Crystal record: RbKMgSnTe4 (P422)

RbKMgSnTe4 was modelled from K2MgSnTe4 (I-42m; itself a constructed crystal) by replacing 50% of the K by Rb in an ordered pattern, then rearranging the Mg and Sn atoms into a pattern of space group P422.

Structure relaxed by HSE06 in the program VASP. Relaxed separately: r2SCAN (VASP) and the machine-learned potential MACE-MPA-0.

Computing times, on virtual CPUs of a shared AMD EPYC server
Method | k-points | One run
HSE06 (VASP) | 2×2×2 | 5.8 min on 16 CPUs
r2SCAN (VASP) | 4×3×3 | 5.7 min on 2 CPUs
revTPSS (VASP) | 4×3×3 | 8 min on 2 CPUs
mTASK (VASP) | 4×3×3 | 31 min on 2 CPUs
PBE0 (VASP) | 2×2×2 | 4 min on 12 CPUs
MACE-MPA-0 | n/a | under 1 s on 1 CPU
One run is the wall time to compute the 16-atom cell from scratch, at fixed geometry with those k-points, plus any analysis of its bands, orbitals and charges, which differs between methods. Semilocal runs correct the energies, forces and stresses of HSE06 (VASP) for a coarse k-mesh, and a single run's time leaves them out.

Spin-orbit coupling is left out of the properties listed below, though the crystal holds Te. The HSE06 k-mesh is coarse, which can put its gap about 0.05 eV off.

The crystal is tetragonal, P422 (No. 89), with a = 8.868 Å, c = 7.370 Å. Its sites are Mg 2e (0, 1/2, 0); Sn 2f (0, 1/2, 1/2); Rb 1c (1/2, 1/2, 0), 1b (0, 0, 1/2); K 1a (0, 0, 0), 1d (1/2, 1/2, 1/2); Te 8p (0.169, 0.332, 0.256). Mg has 4 Te at 2.83 Å; Sn has 4 Te at 2.77 Å.

Property | Method and value
Band gap (eV) | HSE06 gives 1.50, r2SCAN gives 1.01
Formation energy (eV/atom) | HSE06 gives −0.858, r2SCAN gives −0.909, MACE-MPA-0 gives −0.764
Volume per atom (Å³) | HSE06 gives 36.22, r2SCAN gives 36.03, MACE-MPA-0 gives 38.14
Bulk modulus (GPa) | MACE-MPA-0 gives 14
Harmonic-mean electron mass (m_e) | r2SCAN gives 0.380
Harmonic-mean hole mass (m_e) | r2SCAN gives 0.77

In HSE06 the gap is indirect; the conduction edge is mainly Te p and Sn s. PBE0 typically makes a semiconductor's gap 0.5 eV too wide. The hybrid PBE0 in the program VASP disagrees on the band gap, giving 2.15 eV. PBEsol in the program GPAW disagrees on the band gap, giving 0.57 eV.

At 0 K, MACE-MPA-0 finds no imaginary vibration in a supercell of 32 atoms. In HSE06 another ordering, of space group I222, lies 10 meV/atom lower.